Relaxed surfaces of NiIr3Zn4 (Im-3m)

Miller indices refer to the conventional cell with roughly a = 5.9 Å. A slab's termination, or an adsorbate's site, needn't be the most stable one. Unless it was free, the lattice is the bulk crystal's, which may come from another functional.

A (110) slab (9 Ir, 3 Ni and 12 Zn atoms, net moment 2.9 μB), relaxed in r2SCAN with the first 8 atoms held:
24
Lattice="5.1515 0 0 -1.7172 4.8569 0 0 0 24.8355" pbc="T T F"
Ni 0 0 11.366
Zn 2.576 0 11.366
Zn -0.859 2.428 11.366
Ir 1.717 2.428 11.366
Zn 0.859 1.214 13.469
Ir 3.434 1.214 13.469
Ir 0 3.643 13.469
Zn 2.576 3.643 13.469
Zn 2.576 0 7.054
Zn -0.859 2.428 7.054
Ir 0 0 7.261
Ni 1.717 2.428 7.367
Ir 3.407 1.234 9.214
Ir 0.028 3.623 9.214
Zn 0.836 1.182 9.336
Zn 2.598 3.675 9.336
Zn 2.576 0 15.537
Zn -0.859 2.428 15.537
Ir 0 0 15.622
Ni 1.717 2.428 15.631
Ir 3.413 1.229 17.575
Ir 0.021 3.628 17.575
Zn 0.859 1.215 17.829
Zn 2.575 3.642 17.829

A (211) slab (15 Ir, 5 Ni and 20 Zn atoms, net moment 5.1 μB), relaxed in r2SCAN with the first 16 atoms held:
40
Lattice="5.1515 0 0 0 8.4124 0 0 0 25.248" pbc="T T F"
Ni 1.717 0 10.803
Zn 4.293 0 10.803
Ir 1.717 4.206 10.803
Zn 4.293 4.206 10.803
Ir 0 2.103 12.017
Zn 2.576 2.103 12.017
Ir 0 6.309 12.017
Zn 2.576 6.309 12.017
Zn 0.859 0 13.231
Ir 3.434 0 13.231
Zn 0.859 4.206 13.231
Ni 3.434 4.206 13.231
Ir 1.717 2.103 14.445
Zn 4.293 2.103 14.445
Ir 1.717 6.309 14.445
Zn 4.293 6.309 14.445
Zn 4.137 2.127 7.142
Zn 4.137 6.286 7.142
Ir 1.544 2.129 7.364
Ir 1.544 6.283 7.364
Ir 0.161 0 8.212
Zn 2.747 0 8.213
Ni 0.224 4.206 8.239
Zn 2.753 4.206 8.254
Ir 3.379 2.096 9.601
Ir 3.379 6.317 9.601
Zn 0.784 2.086 9.673
Zn 0.784 6.326 9.673
Zn 2.693 4.206 15.515
Ni 0.105 0 15.632
Zn 2.696 0 15.555
Ir 0.079 4.206 15.661
Zn 0.646 2.095 17
Ir 3.232 2.101 17.007
Zn 0.646 6.317 17
Ir 3.232 6.311 17.007
Ni 1.836 4.206 17.705
Ir 1.881 0 17.833
Zn 4.482 0 18.046
Zn 4.297 4.206 18.013

A (321) slab (21 Ir, 7 Ni and 28 Zn atoms, net moment 6.4 μB), relaxed in r2SCAN with the first 24 atoms held:
56
Lattice="5.1515 0 0 -1.7172 12.8502 0 0 0 24.6537" pbc="T T F"
Zn 0.859 3.213 10.34
Ir 3.434 3.213 10.34
Ir 0 9.638 10.34
Zn 2.576 9.638 10.34
Ir 1.717 0.918 11.134
Zn 4.293 0.918 11.134
Zn 0.859 7.343 11.134
Ni 3.434 7.343 11.134
Ir 1.717 5.048 11.929
Zn 4.293 5.048 11.929
Zn 0.859 11.473 11.929
Ir 3.434 11.473 11.929
Ni 0 2.754 12.724
Zn 2.576 2.754 12.724
Zn -0.859 9.179 12.724
Ir 1.717 9.179 12.724
Zn 0.859 0.459 13.519
Ir 3.434 0.459 13.519
Ir 0 6.884 13.519
Zn 2.576 6.884 13.519
Zn 0.859 4.589 14.314
Ir 3.434 4.589 14.314
Ni 0 11.014 14.314
Zn 2.576 11.014 14.314
Zn 0.722 5.926 7.16
Zn 2.336 12.393 7.196
Ir 3.285 5.869 7.396
Ir -0.212 12.345 7.392
Zn 0.896 10.056 7.844
Zn 4.391 3.6 7.889
Ir 3.44 10.18 8.02
Ni 1.821 3.773 8.077
Ir 0.166 1.383 8.648
Zn 2.737 1.442 8.609
Ir 1.916 7.837 8.594
Zn -0.665 7.875 8.563
Ir -0.073 5.529 9.564
Ni 1.629 11.937 9.567
Zn 2.503 5.552 9.67
Zn -0.936 11.935 9.66
Zn 4.437 2.303 14.944
Zn 0.925 8.719 15.002
Ir 1.844 2.282 15.126
Ir 3.499 8.72 15.096
Ni 1.494 6.445 16.038
Ir 3.195 12.828 16.027
Zn 4.137 6.394 16.052
Zn 0.628 12.777 16.068
Ir -0.05 4.1 16.626
Ir 1.687 10.52 16.626
Zn 2.5 4.269 16.775
Zn -0.894 10.644 16.811
Ni 3.531 1.964 17.083
Ir 0.206 8.348 17.283
Zn 0.867 1.851 17.413
Zn 2.761 8.273 17.51

A (310) slab (18 Ir, 6 Ni and 24 Zn atoms, net moment 4.9 μB), relaxed in r2SCAN with the first 16 atoms held:
48
Lattice="5.9485 0 0 -2.9742 9.4054 0 0 0 24.6659" pbc="T T F"
Ir 0 0.941 10.922
Ir 2.974 0.941 10.922
Zn -1.487 5.643 10.922
Zn 1.487 5.643 10.922
Ni 0 3.762 11.863
Ir 2.974 3.762 11.863
Zn -1.487 8.465 11.863
Zn 1.487 8.465 11.863
Zn 1.487 1.881 12.803
Zn 4.461 1.881 12.803
Ir 0 6.584 12.803
Ir 2.974 6.584 12.803
Ir 0 0 13.744
Ni 2.974 0 13.744
Zn -1.487 4.703 13.744
Zn 1.487 4.703 13.744
Zn 1.553 3.519 7.333
Zn 4.396 3.526 7.331
Ir -0.011 8.505 7.347
Ir 2.987 8.62 7.296
Zn -1.53 6.566 7.916
Zn 1.53 6.577 7.919
Ni 2.981 1.641 8.097
Ir -0.005 1.705 8.052
Ir 0.001 4.755 8.957
Ir 2.973 4.778 8.988
Zn 1.49 9.344 9.152
Zn -1.489 9.353 9.158
Zn 1.476 2.831 9.942
Zn 4.472 2.833 9.943
Ir -0.001 7.446 9.944
Ni 2.976 7.45 9.936
Ir 0.001 2.872 14.73
Ir 2.974 2.884 14.719
Zn -1.464 7.503 14.725
Zn 1.464 7.502 14.725
Zn 1.509 0.94 15.497
Zn 4.44 0.943 15.498
Ni 2.975 5.543 15.645
Ir -0.001 5.559 15.726
Ir 2.973 8.573 16.528
Ir 0.002 8.579 16.619
Zn 1.501 3.763 16.725
Zn 4.448 3.76 16.724
Ni 0.004 1.73 17.237
Ir 2.971 1.77 17.314
Zn -1.555 6.683 17.342
Zn 1.556 6.68 17.342
